Relaxed structures: P63/mmc Zr(10-11) on P63/mmc Hf2S(10-10)

2 cells of Zr(10-11) on 1 of Hf2S(10-10), with [1-210] along [1-210]; the film is strained by +4.0% and +0.0% in the plane and −1.9% along its normal. The learned potential PET-MAD placed the film on the substrate, for up to three pairs of terminations. DFT then relaxed up to 6 Å on each side of the interface, with the rest of the substrate held and the rest of the film rigid, and the same atoms of each slab alone.

The interface (16 Hf, 8 S and 20 Zr atoms), relaxed in r2SCAN+rVV10:
44
Lattice="3.3657 0 0 0 11.71 0 0 0 35.84" pbc="T T F"
S 0.001 8.782 6.577
Hf 1.684 7.095 7.63
Hf 1.678 10.474 7.626
Hf 3.364 1.066 8.608
Hf 0.002 4.784 8.609
S 1.684 2.927 9.384
S 1.681 8.784 9.561
Hf 3.362 7.029 10.506
Hf 3.365 10.539 10.51
Hf 1.683 1.199 11.438
Hf 1.682 4.66 11.441
S 0 2.928 12.427
S 0 8.783 12.427
Hf 1.683 7.088 13.423
Hf 1.683 10.527 13.419
Hf 0 1.164 14.343
Hf 3.365 4.714 14.25
S 1.683 2.925 15.24
S 1.683 8.87 15.492
Hf 0 7.083 16.27
Hf 0 10.621 16.456
Hf 1.683 4.785 16.99
Hf 1.683 1.338 17.269
S 3.365 3.179 18.133
Zr 1.683 8.57 18.561
Zr 3.365 5.756 19.367
Zr 0 11.228 19.475
Zr 1.682 3.027 20.126
Zr 1.681 7.256 21.627
Zr 3.364 1.196 21.97
Zr 1.682 10.281 22.177
Zr 0 4.65 22.317
Zr 1.681 2.64 24.192
Zr 3.364 8.496 24.192
Zr 1.684 5.831 24.665
Zr 0.001 11.686 24.665
Zr 3.364 3.943 26.573
Zr 1.681 9.798 26.573
Zr 1.697 1.329 27.127
Zr 0.014 7.184 27.127
Zr 1.676 5.092 28.862
Zr 3.358 10.947 28.862
Zr 0.01 2.53 29.353
Zr 1.693 8.385 29.353

The slab of P63/mmc Hf2S(10-10) alone (16 Hf and 8 S atoms), relaxed in r2SCAN+rVV10:
24
Lattice="3.3657 0 0 0 11.71 0 0 0 25.6" pbc="T T F"
S 0.001 8.782 6.952
Hf 1.684 7.095 8.005
Hf 1.678 10.474 8.001
Hf 3.364 1.066 8.983
Hf 0.002 4.784 8.984
S 1.684 2.927 9.759
S 1.681 8.784 9.936
Hf 3.362 7.029 10.882
Hf 3.365 10.539 10.885
Hf 1.683 1.199 11.813
Hf 1.682 4.66 11.816
S 0 2.928 12.802
S 0 8.783 12.802
Hf 1.682 7.062 13.778
Hf 1.683 10.504 13.778
Hf 3.365 1.181 14.691
Hf 3.365 4.675 14.692
S 1.683 2.928 15.681
S 1.683 8.782 15.805
Hf 0.001 6.945 16.645
Hf 0.001 10.62 16.644
Hf 1.683 1.251 17.609
Hf 1.683 4.604 17.61
S 0 2.927 18.7

The strained slab of P63/mmc Zr(10-11) alone (20 Zr atoms), relaxed in r2SCAN+rVV10:
20
Lattice="3.3657 0 0 0 11.71 0 0 0 23.04" pbc="T T F"
Zr 1.675 0.022 6.574
Zr 3.365 5.878 6.574
Zr 1.691 3.271 7.055
Zr 0.001 9.126 7.055
Zr 3.357 1.265 8.827
Zr 1.682 7.12 8.826
Zr 0.009 4.492 9.37
Zr 1.687 10.347 9.37
Zr 1.686 2.653 11.287
Zr 0.003 8.508 11.287
Zr 1.689 5.844 11.76
Zr 0.006 11.699 11.76
Zr 0.003 3.956 13.668
Zr 1.686 9.811 13.668
Zr 1.702 1.342 14.222
Zr 0.02 7.197 14.222
Zr 1.681 5.105 15.957
Zr 3.364 10.96 15.957
Zr 0.015 2.543 16.448
Zr 1.698 8.398 16.448
